Relaxed structures: amorphous SiO2/HfO2 with an oxide layer of 50% Ac and 50% Be

Each slab has the added oxide between SiO2 below and HfO2 above. Learned potentials melted, quenched and relaxed it. DFT then relaxed only its middle, for up to 12 steps.

A slab (Ac4Be4Hf24O106Si24), relaxed in r2SCAN:
162
Lattice="10.5 0 0 0 10.5 0 0 0 29" pbc="T T F"
O 4.816 9.271 5.381
O 5.303 1.534 5.507
O 2.946 6.941 5.604
O 7.318 10.379 5.592
O 1.127 8.597 5.695
O 5.71 4.229 5.808
Si 5.718 0.02 5.954
O 1.994 0.681 6.024
O 5.503 6.865 6.089
Si 4.252 7.87 6.097
O 0.053 6.23 6.171
O 7.854 5.862 6.307
Si 1.434 7.113 6.29
O 9.991 10.393 6.298
Si 5.011 2.874 6.389
O 3.381 3.003 6.355
O 0.699 2.908 6.464
Si 1.025 9.971 6.523
Si 8.499 0.38 6.604
O 8.59 2.023 6.582
Si 6.28 5.552 6.595
Si 2.096 2.129 6.78
Si 9.253 5.872 7.139
Si 9.8 2.844 7.311
O 5.594 0.103 7.578
O 3.852 8.416 7.563
O 9.397 4.352 7.677
O 5.571 2.79 7.934
O 1.685 7.072 7.909
O 8.112 10.235 8.047
O 1.512 9.627 8.053
O 6.005 5.307 8.196
O 2.183 1.842 8.385
O 9.069 6.907 8.402
Si 2.499 8.381 8.445
O 10.091 1.973 8.648
Si 6.66 10.375 8.759
Si 5.738 3.947 9.072
Si 1.016 2.047 9.497
O 6.194 8.934 9.504
O 6.937 0.837 9.969
O 4.486 4.541 9.956
Si 8.97 7.054 9.984
O 2.616 8.534 10.001
O 6.56 3.279 10.294
O 1.205 3.468 10.296
O 7.433 6.482 10.291
O 1.139 0.906 10.622
Si 6.93 8.018 10.596
O 8.53 8.556 10.607
O 10.268 6.528 10.711
Si 6.345 1.845 11.082
O 3.42 6.537 11.254
Si 4.14 5.119 11.427
Si 2.886 8.043 11.513
O 4.959 1.227 11.584
Si 1.599 3.783 11.857
Be 3.942 0.166 12.102
O 3.203 3.961 12.074
O 6.402 8.004 12.125
O 3.899 9.101 12.137
Si 0.377 6.599 12.243
Si 1.183 0.964 12.254
O 7.458 1.858 12.252
O 1.466 7.803 12.308
O 1.018 5.145 12.432
O 5.323 5.521 12.489
O 1.01 2.55 12.738
O 0.013 0.093 12.85
O 2.658 0.662 12.854
Ac 8.306 10.023 13.07
Si 6.027 6.795 13.233
O 9.67 6.711 13.286
Be 7.941 2.769 13.366
O 8.91 3.959 13.465
Be 8.692 5.497 13.485
O 7.351 6.161 13.879
O 5.375 7.593 14.483
O 6.298 10.144 14.475
O 7.88 1.969 14.726
Be 5.164 9.13 14.778
Hf 9.614 3.199 15.341
Ac 2.5 1.183 15.394
O 10.384 1.201 15.426
O 4.709 2.277 15.469
O 8.907 9.39 15.47
Hf 6.311 1.247 15.774
O 0.89 3.861 15.788
O 4.231 9.754 15.847
O 8.365 4.59 16.018
Si 10.087 10.272 16.121
Ac 7.727 7.195 16.194
O 1.027 9.48 16.174
Ac 4.569 4.132 17.196
O 6.688 2.699 17.403
O 2.608 2.773 17.508
O 9.677 2.773 17.54
O 6.246 0.254 17.559
O 2.512 5.467 17.676
O 6.582 5.486 17.72
O 2.829 0.31 17.809
Hf 1.005 4.047 17.835
Hf 4.599 9.556 17.83
O 9.946 10.497 17.761
O 9.841 5.404 17.867
O 5.738 7.94 17.863
Hf 8.114 4.092 18.028
Hf 1.342 9.453 18.207
O 3.09 8.324 18.461
O 8.214 7.65 18.645
O 0.789 7.809 19.146
O 4.637 2.661 19.248
Hf 9.705 1.435 19.289
Hf 6.404 1.467 19.261
Hf 2.845 1.697 19.298
Hf 2.642 6.565 19.3
Hf 6.416 6.714 19.296
O 0.977 2.649 19.41
Hf 9.731 6.626 19.393
O 8.081 2.706 19.558
O 4.65 0.083 19.717
O 4.544 5.803 19.666
O 1.065 0.143 19.801
O 8.047 0.225 19.82
O 1.044 5.341 19.83
O 8.013 5.37 19.832
O 2.802 1.349 21.434
O 6.298 1.345 21.436
O 9.803 1.344 21.44
O 2.804 6.599 21.442
O 6.3 6.595 21.445
O 9.799 6.595 21.445
O 2.797 4.072 21.637
O 6.298 4.071 21.636
O 9.803 4.068 21.636
O 2.798 9.323 21.64
O 6.301 9.318 21.635
O 9.8 9.319 21.631
Hf 1.05 5.183 21.929
Hf 4.549 5.185 21.93
Hf 8.052 5.185 21.927
Hf 1.049 10.435 21.921
Hf 4.551 10.433 21.922
Hf 8.049 10.434 21.921
Hf 2.799 2.596 23.022
Hf 6.298 2.597 23.02
Hf 9.8 2.598 23.023
Hf 2.799 7.849 23.026
Hf 6.301 7.847 23.026
Hf 9.8 7.851 23.024
O 1.057 1.303 23.395
O 4.551 1.303 23.394
O 8.043 1.306 23.392
O 8.051 3.745 23.447
O 1.056 6.555 23.398
O 4.55 6.552 23.404
O 8.052 6.555 23.4
O 1.045 8.996 23.449
O 4.551 8.992 23.448
O 8.051 8.996 23.448
O 1.048 3.743 23.455
O 4.546 3.743 23.45

A slab (Ac4Be4Hf24O106Si24), relaxed in r2SCAN:
162
Lattice="10.5 0 0 0 10.5 0 0 0 29" pbc="T T F"
O 3.835 1.949 5.387
O 5.42 7.312 5.386
O 7.179 9.641 5.547
O 4.566 9.791 5.469
O 4.214 4.76 5.634
O 2.009 0.063 5.821
O 2.869 7.014 5.925
O 0.617 8.298 5.878
O 9.753 10.49 5.879
Si 3.579 0.453 6.03
O 0.619 5.64 6.013
Si 5.799 8.831 5.952
Si 4.319 6.324 6.129
O 7.817 1.751 6.236
Si 3.627 3.347 6.233
Si 8.202 0.136 6.359
O 2.006 3.444 6.411
Si 0.658 9.84 6.375
O 9.778 3.491 6.521
Si 1.352 7.005 6.473
Si 0.667 4.243 6.843
Si 8.435 2.931 7.221
O 5.976 8.555 7.545
O 3.978 0.544 7.608
O 4.425 3.103 7.629
O 7.401 4.099 7.744
O 4.625 6.351 7.732
O 0.725 9.852 7.984
O 8.092 10.269 7.954
O 1.272 7.04 8.107
O 0.771 4.534 8.442
Si 4.677 1.736 8.467
O 8.822 2.155 8.588
Si 5.634 7.336 8.558
O 6.238 1.427 8.791
Si 7.788 0.97 9.002
O 6.863 6.361 9.008
Si 7.199 4.783 9.227
Si 0.943 5.948 9.248
O 2.75 9.476 9.522
Si 1.206 9.959 9.488
O 3.817 1.865 9.812
O 4.959 8.096 9.816
O 0.99 1.012 9.918
O 10.151 6.553 10.012
O 6.085 3.937 10.097
O 8.52 4.625 10.178
O 2.118 5.858 10.368
O 8.045 0.445 10.506
O 0.388 9.033 10.494
Si 3.841 8.959 10.585
Si 10.151 7.742 11.144
O 0.085 3.259 11.188
Si 0.778 1.763 11.333
Si 3.82 1.438 11.353
Si 9.108 3.86 11.475
O 4.168 10.331 11.476
Si 6.231 3.384 11.636
O 7.878 2.65 11.679
O 3.124 7.965 11.66
O 8.756 8.162 11.702
Si 2.238 6.577 11.83
Si 8.442 0.936 12.018
O 2.318 1.774 11.958
O 5.063 2.313 11.999
O 10.081 1.001 12.132
O 0.737 7.127 12.278
Be 7.471 7.945 12.533
O 6.077 8.438 12.49
O 6.358 4.582 12.665
O 8.979 4.669 12.863
O 2.945 5.703 12.937
Be 7.579 5.422 13.112
O 7.724 0.515 13.327
O 7.834 6.83 13.634
Ac 4.4 8.621 13.922
Be 9.284 4.258 14.524
Hf 3.913 4.825 14.554
O 5.261 6.318 14.602
O 9.476 2.682 14.713
O 2.575 3.252 14.836
O 1.801 8.995 14.933
O 5.118 0.577 14.968
O 0.244 4.84 14.962
Ac 0.097 7.22 15.149
O 5.107 3.325 15.262
Hf 6.95 6.865 15.487
Ac 7.394 1.643 15.61
O 8.166 5.055 15.613
O 1.769 1.123 15.741
Hf 3.819 1.892 15.84
Hf 0.711 3.077 15.752
O 2.97 5.786 15.947
O 5.941 8.595 15.874
Si 1.993 10.044 16.139
O 8.525 8.089 16.181
Be 5.283 10.02 16.179
O 3.604 10.049 16.552
O 6.186 0.013 17.311
O 9.591 3.149 17.361
O 0.741 6.699 17.43
O 1.071 9.763 17.415
O 6.746 3.14 17.531
O 1.614 3.745 17.496
O 6.753 6.372 17.5
Hf 7.968 4.635 17.643
Hf 7.581 9.054 17.72
O 8.852 0.1 17.783
O 4.085 2.036 17.819
Hf 2.553 5.731 17.862
O 3.711 7.364 18.409
O 4.161 4.834 18.719
Hf 5.368 3.127 18.995
Hf 0.263 3.442 18.963
O 9.043 8.384 19.04
Hf 10.41 10.133 18.983
Ac 4.296 10.186 18.994
O 9.318 5.089 19.05
Hf 5.386 6.552 19.066
Hf 10.338 6.886 19.193
O 6.249 8.448 19.356
O 0.789 1.48 19.467
O 6.578 4.85 19.564
O 1.311 5.168 19.603
O 6.075 1.435 19.701
O 1.083 8.489 19.666
O 5.16 3.237 21.233
O 10.414 3.221 21.234
O 5.163 6.727 21.233
O 10.418 6.724 21.235
O 5.162 10.225 21.226
O 10.411 10.23 21.228
O 2.438 3.231 21.432
O 7.688 3.231 21.427
O 2.441 6.728 21.428
O 7.693 6.725 21.422
O 2.438 10.23 21.421
O 7.685 10.226 21.432
Hf 1.323 1.479 21.715
Hf 6.576 1.479 21.714
Hf 1.325 4.979 21.72
Hf 6.572 4.979 21.718
Hf 1.326 8.48 21.712
Hf 6.575 8.474 21.714
Hf 3.909 3.231 22.819
Hf 9.159 3.226 22.816
Hf 3.911 6.73 22.818
Hf 9.159 6.725 22.815
Hf 3.909 10.229 22.809
Hf 9.162 10.226 22.814
O 2.762 1.478 23.24
O 5.202 1.481 23.181
O 8.013 1.48 23.241
O 10.453 1.474 23.188
O 2.762 4.982 23.249
O 5.203 4.982 23.192
O 8.011 4.979 23.244
O 10.452 4.975 23.19
O 2.762 8.483 23.239
O 5.203 8.479 23.185
O 8.012 8.472 23.241
O 10.453 8.481 23.182

A slab (Ac4Be4Hf24O106Si24), relaxed in r2SCAN:
162
Lattice="10.5 0 0 0 10.5 0 0 0 29" pbc="T T F"
O 3.696 0.195 5.35
O 1.957 2.213 5.387
O 0.95 10.071 5.436
O 6.264 9.827 5.55
O 7.103 7.134 5.723
O 8.821 9.131 5.733
Si 2.177 0.62 5.81
O 6.562 4.452 5.818
O 9.173 5.46 5.814
O 1.336 4.87 5.904
O 0.394 7.495 6.065
Si 5.102 0.3 6.206
O 3.919 3.954 6.162
Si 7.304 8.705 6.178
Si 10.387 9.056 6.221
O 5.554 1.892 6.326
Si 2.313 3.588 6.254
Si 7.601 5.665 6.26
Si 0.138 5.901 6.414
Si 5.445 3.518 6.62
O 2.238 0.575 7.418
O 4.855 10.169 7.69
O 2.057 3.175 7.801
O 6.982 8.707 7.791
O 10.259 9.547 7.763
O 7.612 5.646 7.883
O 0.058 5.784 8.029
O 5.776 3.847 8.21
Si 1.889 1.726 8.486
O 4.657 7.613 8.595
Si 5.565 8.991 8.556
O 0.335 1.472 8.882
Si 6.919 4.729 9.014
Si 10.296 10.442 9.092
O 2.178 6.808 9.226
Si 0.804 5.911 9.483
O 8.702 0.043 9.579
O 2.765 1.671 9.814
O 7.864 3.698 9.837
Si 3.609 7.188 9.842
O 6.15 9.442 9.998
O 6.511 5.868 10.08
O 1.22 4.576 10.229
O 6.544 1.458 10.307
O 0.634 9.743 10.267
Si 7.296 0.002 10.388
O 10.28 6.755 10.482
O 4.092 5.822 10.777
O 3.533 8.413 10.874
Si 7.095 2.822 10.953
Si 5.595 5.437 11.313
Ac 2.742 3.299 11.417
O 5.786 3.772 11.416
Si 0.563 9.858 11.872
O 7.698 10.304 11.97
Si 10.047 7.014 12.051
O 8.088 2.379 12.163
O 10.23 0.705 12.358
O 10.224 8.587 12.424
Si 3.482 9.121 12.365
O 2.041 9.947 12.464
O 4.657 10.181 12.55
O 8.59 6.569 12.593
Si 8.636 0.905 12.718
O 6.018 6.125 12.685
O 0.672 6.258 12.944
O 1.15 3.626 13.386
O 3.429 7.932 13.451
Si 7.402 6.123 13.588
O 4.073 2.961 13.693
Si 1.038 5.104 14.008
Ac 5.507 0.99 14.237
O 8.432 0.904 14.292
O 7.623 4.673 14.257
Be 2.706 7.195 14.507
O 2.52 5.616 14.566
O 7.112 7.142 14.843
Ac 10.343 2.409 15.229
O 0.012 4.97 15.233
Hf 3.789 3.986 15.288
O 3.653 10.429 15.26
Be 5.628 6.961 15.362
O 5.201 5.482 15.535
O 2.283 8.008 15.842
O 4.906 8.135 15.998
O 5.365 2.928 16.129
Si 3.561 9.089 16.073
O 2.208 3.174 16.241
Hf 7.07 4.65 16.206
O 8.322 3.033 16.351
Be 10.24 5.276 16.742
O 8.696 5.599 16.998
Be 1.972 7.117 17.183
Ac 8.61 7.991 17.165
O 0.542 6.538 17.51
O 6.571 6.556 17.718
O 3.621 9.345 17.684
O 0.001 1.499 17.84
O 0.013 4.004 17.77
O 6.684 9.188 17.83
O 3.306 6.73 17.9
O 3.433 1.42 17.989
O 7.012 1.38 18.002
Hf 5.206 2.459 18.143
Hf 1.845 2.827 18.242
Hf 5.108 7.965 18.239
Hf 8.696 2.783 18.345
O 6.716 3.939 18.323
O 3.837 3.931 18.476
O 8.909 9.586 19.057
O 1.572 9.549 19.327
Hf 3.332 -0.001 19.438
Hf 0.024 5.525 19.396
Hf 6.992 10.473 19.403
Hf 0.009 0.198 19.485
Hf 3.257 5.562 19.52
Hf 7.18 5.581 19.451
O 1.641 4.268 19.642
O 8.813 4.287 19.696
O 8.752 6.82 19.754
O 5.099 9.359 19.759
O 5.248 1.472 19.933
O 1.724 1.552 19.932
O 5.202 6.513 19.881
O 8.718 1.488 19.956
O 1.631 6.722 20.008
O 3.45 0.325 21.579
O 6.955 0.325 21.579
O 10.454 0.324 21.58
O 3.458 5.575 21.579
O 6.96 5.575 21.575
O 10.455 5.574 21.578
O 3.459 2.852 21.779
O 6.961 2.853 21.776
O 10.458 2.852 21.777
O 3.458 8.104 21.773
O 6.957 8.102 21.77
O 10.458 8.102 21.773
Hf 1.707 1.74 22.064
Hf 5.21 1.742 22.063
Hf 8.708 1.74 22.065
Hf 1.708 6.991 22.06
Hf 5.207 6.991 22.058
Hf 8.707 6.99 22.058
Hf 3.459 4.326 23.165
Hf 6.961 4.33 23.163
Hf 10.458 4.326 23.165
Hf 3.456 9.578 23.163
Hf 6.956 9.575 23.162
Hf 10.456 9.577 23.163
O 1.705 0.372 23.537
O 5.205 0.373 23.535
O 8.706 0.373 23.54
O 1.709 5.622 23.534
O 5.21 5.623 23.532
O 8.708 5.626 23.536
O 1.707 3.18 23.593
O 5.211 3.183 23.59
O 8.709 3.183 23.59
O 1.707 8.431 23.585
O 5.207 8.431 23.586
O 8.705 8.432 23.582

A slab (Ac4Be4Hf24O106Si24), relaxed in r2SCAN:
162
Lattice="10.5 0 0 0 10.5 0 0 0 29" pbc="T T F"
O 6.327 1.685 5.542
O 8.274 3.358 5.46
O 5.627 4.313 5.776
O 10.084 5.055 5.87
O 4.597 10.316 5.902
O 1.891 0.118 6
Si 6.782 3.162 6.032
O 0.167 2.249 6.175
Si 9.652 3.538 6.316
O 1.067 7.062 6.322
O 9.02 7.674 6.342
O 9.786 10.264 6.301
O 7.184 9.766 6.404
Si 5.993 0.391 6.469
O 3.271 8.268 6.541
O 3.303 5.57 6.617
Si 3.222 9.884 6.622
Si 0.534 0.724 6.704
Si 10.114 6.482 6.68
Si 8.67 9.215 6.832
Si 4.653 4.762 7.041
Si 2.508 6.942 7.034
O 6.888 3.154 7.66
O 4.352 3.371 7.878
O 9.363 3.619 7.899
O 5.704 0.952 7.993
O 5.41 5.811 8.007
O 3.261 10.345 8.174
O 0.81 0.624 8.334
O 9.987 6.098 8.272
Si 5.638 2.513 8.466
O 8.748 9.251 8.454
O 2.224 7.022 8.626
Si 9.175 4.836 8.938
O 6.569 7.898 8.952
Si 2.168 0.381 9.223
O 7.698 5.417 9.202
Si 6.348 6.304 9.207
O 2.526 4.537 9.557
Si 7.716 8.89 9.636
O 2.644 1.866 9.748
O 5.912 2.317 10.044
Si 2.229 6.09 9.96
O 7.201 10.375 10.153
O 9.624 4.188 10.334
Si 2.654 3.247 10.575
O 1.834 10.074 10.577
O 5.755 6.045 10.685
O 0.823 6.033 10.805
O 8.44 8.086 10.786
Si 6.524 1.101 10.94
O 3.268 6.581 11.069
Si 0.229 4.624 11.401
O 1.32 3.441 11.571
O 3.868 3.362 11.592
Si 4.718 6.693 11.734
O 5.445 0.397 11.932
O 4.97 8.284 11.892
O 7.527 1.949 11.96
Si 1.563 9.901 12.176
O 1.355 8.379 12.515
O 0.135 0.132 12.703
Ac 9.607 7.739 12.693
Si 5.644 9.473 12.729
O 10.052 5.032 12.79
O 2.691 0.211 13.058
O 4.869 5.911 13.154
O 7.136 9.137 13.198
Si 7.688 2.098 13.536
Be 9.017 4.827 13.849
Ac 3.983 3.376 13.852
O 4.83 9.718 14.148
Si 10.078 0.222 14.236
O 8.578 0.912 14.159
O 8.258 3.517 14.167
O 6.321 2.082 14.459
Be 5.447 6.197 14.53
Si 3.322 10.279 14.512
O 8.724 6.109 14.644
O 9.754 9.276 14.865
O 0.409 1.28 15.166
O 3.615 1.204 15.304
O 2.434 9.213 15.267
O 5.852 4.914 15.418
O 5.727 7.38 15.442
O 2.958 4.866 15.459
Ac 7.103 9.528 15.602
Hf 6.969 3.358 16.006
Be 1.478 8.524 16.194
O 0.883 6.958 16.265
O 10.461 4.496 16.41
Hf 9.472 6.299 16.426
Be 4.606 1.212 16.477
Hf 0.01 2.425 16.695
O 8.505 2.343 16.898
Hf 1.892 5.197 16.927
O 5.316 2.584 16.988
O 7.894 7.532 16.985
Hf 6.142 6.355 17.078
O 5.127 10.405 17.073
O 7.8 4.911 17.24
O 1.768 3.22 17.608
O 1.267 9.063 17.622
O 8.153 9.9 17.889
O 4.98 7.782 18.121
O 4.84 5.1 18.261
O 0.183 1.364 18.379
O 9.688 6.541 18.648
O 2.417 6.336 18.661
Hf 8.193 8.272 18.949
O 3.366 1.157 18.958
Hf 4.915 2.961 18.993
Hf 4.821 10.038 18.973
Hf 1.216 8.003 19.121
O 5.891 1.249 19.306
Ac 8.319 1.319 19.264
Hf 1.743 2.164 19.326
Hf 8.356 5.031 19.281
O 6.954 6.536 19.259
Hf 4.293 6.601 19.477
O 6.721 3.71 19.722
O 3.128 3.626 19.833
O 9.822 3.692 19.76
O 3.124 8.678 19.788
O 9.982 8.883 19.82
O 6.511 9.149 19.828
O 1.288 5.207 21.409
O 4.789 5.211 21.41
O 8.28 5.211 21.411
O 1.288 10.456 21.404
O 4.789 10.459 21.406
O 8.279 10.46 21.405
O 1.291 2.68 21.6
O 4.793 2.683 21.605
O 8.29 2.684 21.603
O 1.29 7.93 21.602
O 4.79 7.932 21.606
O 8.289 7.933 21.604
Hf 3.041 3.796 21.891
Hf 6.54 3.801 21.894
Hf 10.041 3.796 21.892
Hf 3.042 9.045 21.889
Hf 6.54 9.05 21.892
Hf 10.041 9.044 21.887
Hf 1.291 1.208 22.987
Hf 4.791 1.21 22.991
Hf 8.289 1.211 22.99
Hf 1.29 6.459 22.992
Hf 4.791 6.46 22.995
Hf 8.289 6.461 22.995
O 3.04 2.355 23.417
O 6.542 2.357 23.418
O 10.042 2.356 23.416
O 3.04 5.165 23.365
O 6.538 5.167 23.373
O 10.039 5.165 23.363
O 3.04 7.607 23.419
O 6.542 7.609 23.42
O 10.041 7.607 23.417
O 3.04 10.414 23.36
O 6.539 10.416 23.367
O 10.038 10.415 23.357

A slab (Ac4Be4Hf24O106Si24), relaxed in r2SCAN:
162
Lattice="10.5 0 0 0 10.5 0 0 0 29" pbc="T T F"
O 10.432 10.447 5.204
O 2.629 0.649 5.304
O 0.204 5.222 5.302
O 7.85 9.579 5.327
O 2.8 4.302 5.421
O 0.784 2.546 5.482
O 5.471 4.987 5.533
O 8.093 5.905 5.493
O 6.049 7.687 5.686
O 9.876 7.841 5.655
O 5.212 10.276 5.701
Si 1.084 0.961 5.785
Si 1.238 4.073 5.883
Si 9.383 9.387 5.897
O 4.524 2.376 6.017
Si 6.55 6.152 6
Si 9.622 6.257 6.002
Si 4.257 4.004 6.117
Si 6.425 9.243 6.085
Si 4.026 0.804 6.173
O 1.032 0.646 7.373
O 1.184 4.244 7.495
O 9.28 9.691 7.502
O 6.723 6.075 7.594
O 9.85 6.064 7.621
O 3.598 0.367 7.706
O 4.113 4.438 7.674
O 6.734 9.429 7.687
Si 2.177 0.593 8.495
O 7.815 1.216 8.541
Si 0.467 5.274 8.515
Si 8.024 10.09 8.45
O 5.628 2.714 8.82
Si 4.751 4.062 9.075
Si 6.737 6.246 9.199
O 2.286 1.952 9.406
O 10.127 4.251 9.475
O 1.55 5.943 9.524
Si 6.907 2.059 9.564
O 8.18 5.794 9.698
O 1.868 9.975 9.694
O 5.668 5.173 9.763
O 3.459 4.138 10.015
O 6.327 7.614 9.95
O 8.28 9.612 9.956
O 7.789 3.212 10.217
Si 8.798 4.461 10.351
O 6.51 1.002 10.729
Si 2.319 5.072 10.677
Si 2.273 2.357 10.992
Si 7.643 10.413 11.223
O 1.47 3.775 11.317
Si 1.896 10.06 11.356
Si 6.474 7.695 11.605
O 1.352 1.147 11.697
O 3.709 2.319 11.744
O 8.965 4.604 11.94
O 2.883 5.884 11.917
O 8.753 0.685 12.044
O 6.707 9.314 11.985
O 3.292 9.843 12.039
O 7.762 6.964 12.092
O 10.412 6.687 12.206
O 0.676 9.285 12.192
Be 4.421 5.886 12.254
O 5.11 7.245 12.32
Be 8.952 6.11 12.481
O 5.077 4.564 12.789
Si 4.271 3.142 13.089
Si 0.254 7.967 13.095
Hf 10.22 0.972 13.433
O 5.451 2.158 13.646
Ac 4.997 10.111 13.693
O 10.055 2.843 13.798
Ac 7.547 3.517 13.786
O 2.967 3.478 13.948
Ac 1.029 4.786 13.856
O 9.428 8.454 14.025
O 8.783 5.927 14.169
O 1.31 7.395 14.167
O 6.724 7.88 14.611
O 8.798 0.517 14.693
Si 8.251 7.38 14.692
O 0.896 0.108 14.889
O 3.539 8.743 15.123
Be 1.619 7.48 15.657
O 6.751 5.062 15.782
Ac 4.875 6.67 15.779
O 4.123 0.805 15.895
Hf 9.607 9.801 16.023
Hf 2.488 10.115 16.115
O 2.272 6.217 16.286
O 8.655 7.703 16.291
O 7.707 2.79 16.368
O 0.881 8.603 16.508
O 3.408 3.807 16.785
Si 7.688 4.355 16.878
O 7.769 10.1 16.958
O 9.221 4.845 17.057
O 9.941 0.904 17.325
Hf 3.911 2.081 17.429
O 2.106 1.264 17.492
Hf 7.998 1.423 17.837
O 5.843 8.077 17.77
O 2.922 9.012 17.798
Hf 2.402 5.19 18.015
Hf 7.88 8.253 18.076
O 4.503 5.701 18.176
O 5.815 2.263 18.421
O 7.175 4.51 18.414
O 9.669 8.998 18.441
O 0.949 3.73 18.546
O 0.455 6.32 18.472
Hf 1.043 8.336 18.616
Hf 0.591 1.677 18.776
Hf 9.671 4.88 19
Hf 4.437 8.661 19.033
O 9.177 2.602 19.091
O 4.6 0.093 19.185
Hf 5.332 4.316 19.206
O 3.499 3.338 19.325
O 2.668 7.002 19.291
O 7.242 0.196 19.376
Be 5.779 1.058 19.493
O 8.228 6.779 19.514
O 1.383 10.3 19.549
O 5.958 8.524 20.703
O 0.836 1.798 20.94
O 0.813 5.074 20.895
O 6.051 5.184 20.889
O 0.811 8.312 20.944
O 3.355 8.594 21.024
O 6.167 1.629 21.081
O 3.433 5.132 21.083
O 3.372 1.476 21.169
Hf 2.532 3.34 21.311
Hf 2.326 6.795 21.329
Hf 7.359 10.289 21.317
O 8.627 4.833 21.373
Hf 2.244 10.291 21.393
Hf 7.568 6.659 21.5
O 8.603 8.685 21.544
O 8.678 1.201 21.969
Hf 4.842 8.567 22.438
Hf 7.48 3.138 22.459
Hf 10.206 5.019 22.557
Hf 4.962 5.268 22.592
Hf 10.264 8.36 22.595
Hf 4.894 1.381 22.69
Hf 10.439 1.681 22.69
O 1.203 3.344 22.836
O 4.119 3.345 22.761
O 1.012 6.771 22.898
O 3.699 6.885 22.927
O 6.191 7.097 22.874
O 6.138 10.104 22.886
O 9.072 6.711 23.017
O 3.588 10.228 23
O 0.611 10.255 23.043
O 9.29 3.291 23.398
O 6.651 4.624 23.378
O 6.42 2.071 23.698

A slab (Ac4Be4Hf24O106Si24), relaxed in r2SCAN:
162
Lattice="10.5 0 0 0 10.5 0 0 0 29" pbc="T T F"
O 8.019 7.15 5.279
O 6.321 9.27 5.385
O 5.318 6.712 5.531
O 8.17 0.663 5.735
O 4.869 4.063 5.672
O 5.598 1.404 5.907
O 0.346 6.641 5.927
Si 6.573 7.713 5.857
O 3.066 2.214 6.085
Si 6.651 0.181 6.172
O 2.818 5.676 6.178
O 0.367 1.914 6.323
Si 4.449 5.534 6.272
Si 9.285 6.987 6.318
Si 4.62 2.615 6.404
O 8.524 3.012 6.504
Si 9.27 1.555 6.6
O 1.88 10.378 6.65
Si 1.857 1.486 6.882
Si 1.638 6.504 6.928
O 9.398 8.479 6.97
O 8.886 5.684 7.2
O 2.342 7.92 7.248
O 6.735 7.722 7.477
Si 8.494 4.187 7.617
O 6.513 10.289 7.77
O 9.37 0.597 7.923
O 4.791 5.529 7.867
Si 1.972 9.331 7.883
O 4.869 2.918 8.006
Si 9.541 9.507 8.226
O 7.057 4.287 8.317
O 1.124 5.967 8.395
O 2.27 1.735 8.47
O 9.59 3.572 8.645
Si 6.81 8.898 8.587
Si 5.484 4.293 8.662
O 0.569 9.319 8.72
O 3.149 9.835 8.875
O 8.309 9.06 9.24
O 1.412 3.949 9.69
O 5.678 8.852 9.715
Si 1.592 2.387 9.79
Si 9.32 2.679 10.031
Si 1.066 5.512 9.963
Si 4.223 9.531 10.04
O 8.023 1.795 10.139
O 0.162 1.738 10.163
O 5.297 4.302 10.259
O 10.025 6.012 10.362
O 4.638 0.501 10.7
O 2.557 2.2 11.072
O 7.443 5.584 11.101
O 1.981 5.85 11.225
O 3.668 8.578 11.199
O 9.373 3.74 11.284
Si 9.021 5.306 11.403
Si 6.221 4.597 11.569
Ac 7.186 0.383 11.85
Si 3.67 1.302 11.796
O 6.794 3.366 12.418
O 2.885 0.075 12.523
O 5.179 5.372 12.595
O 4.469 2.297 12.715
Si 3.736 9.133 12.749
O 8.663 9.159 12.728
O 9.209 5.862 12.968
Ac 2.564 4.553 13.144
O 5.252 9.409 13.217
O 2.841 8.245 13.701
O 10.361 3.58 13.848
O 6.749 1.065 14.075
Si 5.438 5.969 14.133
O 6.364 7.276 14.106
Hf 8.338 7.965 14.132
Hf 5.94 2.83 14.238
Si 9.971 5.063 14.24
Ac 0.93 9.976 14.353
O 0.911 5.789 14.507
O 9.656 1.129 14.607
O 3.931 6.113 14.648
Be 0.133 2.315 14.684
Be 5.746 8.829 14.678
O 6.291 4.837 14.892
O 3.301 0.206 15.131
O 1.65 2.183 15.091
Be 3.428 7.586 15.087
O 9.976 8.149 15.138
O 4.165 2.867 15.216
O 7.288 9.243 15.365
O 9.079 5.404 15.541
Si 3.109 1.735 15.713
Hf 7.92 0.854 15.826
O 7.358 2.816 15.804
O 4.662 8.485 15.78
O 2.255 7.838 16.149
Hf 0.558 6.787 16.38
Hf 7.351 4.642 16.785
O 1.222 10.185 16.754
Hf 3.217 9.612 16.899
O 9.355 0.952 17.252
O 3.438 1.327 17.273
O 6.695 0.783 17.478
O 5.693 5.373 17.611
O 1.375 5.7 17.787
O 8.233 6.16 17.827
O 10.495 7.885 17.931
Ac 6.615 8.383 17.927
O 4.592 9.627 18.336
Hf 10.446 9.922 18.289
O 8.09 3.535 18.525
O 8.443 9.594 18.686
Hf 4.756 1.175 18.975
Hf 8.227 1.204 18.994
O 4.689 3.17 19.109
O 1.755 9.022 19.217
Hf 1.371 6.918 19.319
Hf 4.862 5.038 19.451
Hf 8.461 5.226 19.562
O 10.116 0.814 19.81
O 3.252 6.218 19.872
O 3.106 0.735 20.04
O 6.527 1.09 20.018
O 6.652 6.003 20.014
O 10.175 6.156 20.043
Be 2.111 10.089 20.233
O 1.442 4.85 21.671
O 4.937 4.851 21.673
O 8.446 4.854 21.673
O 1.437 10.101 21.665
O 4.947 10.102 21.666
O 8.441 10.103 21.666
O 1.446 2.129 21.854
O 4.94 2.13 21.859
O 8.443 2.129 21.859
O 1.443 7.375 21.863
O 4.942 7.377 21.861
O 8.44 7.378 21.861
Hf 3.192 1.012 22.144
Hf 6.691 1.012 22.147
Hf 10.193 1.01 22.146
Hf 3.191 6.258 22.156
Hf 6.691 6.262 22.153
Hf 10.191 6.259 22.156
Hf 4.943 8.846 23.25
Hf 1.444 3.594 23.252
Hf 4.941 3.594 23.254
Hf 8.445 3.595 23.252
Hf 1.442 8.845 23.25
Hf 8.441 8.849 23.25
O 3.187 4.885 23.629
O 6.692 4.888 23.624
O 10.196 4.887 23.63
O 3.189 10.136 23.612
O 6.694 10.141 23.622
O 10.191 10.139 23.621
O 3.191 2.442 23.679
O 6.691 2.448 23.675
O 10.195 2.445 23.672
O 3.194 7.695 23.682
O 6.69 7.698 23.679
O 10.19 7.697 23.678
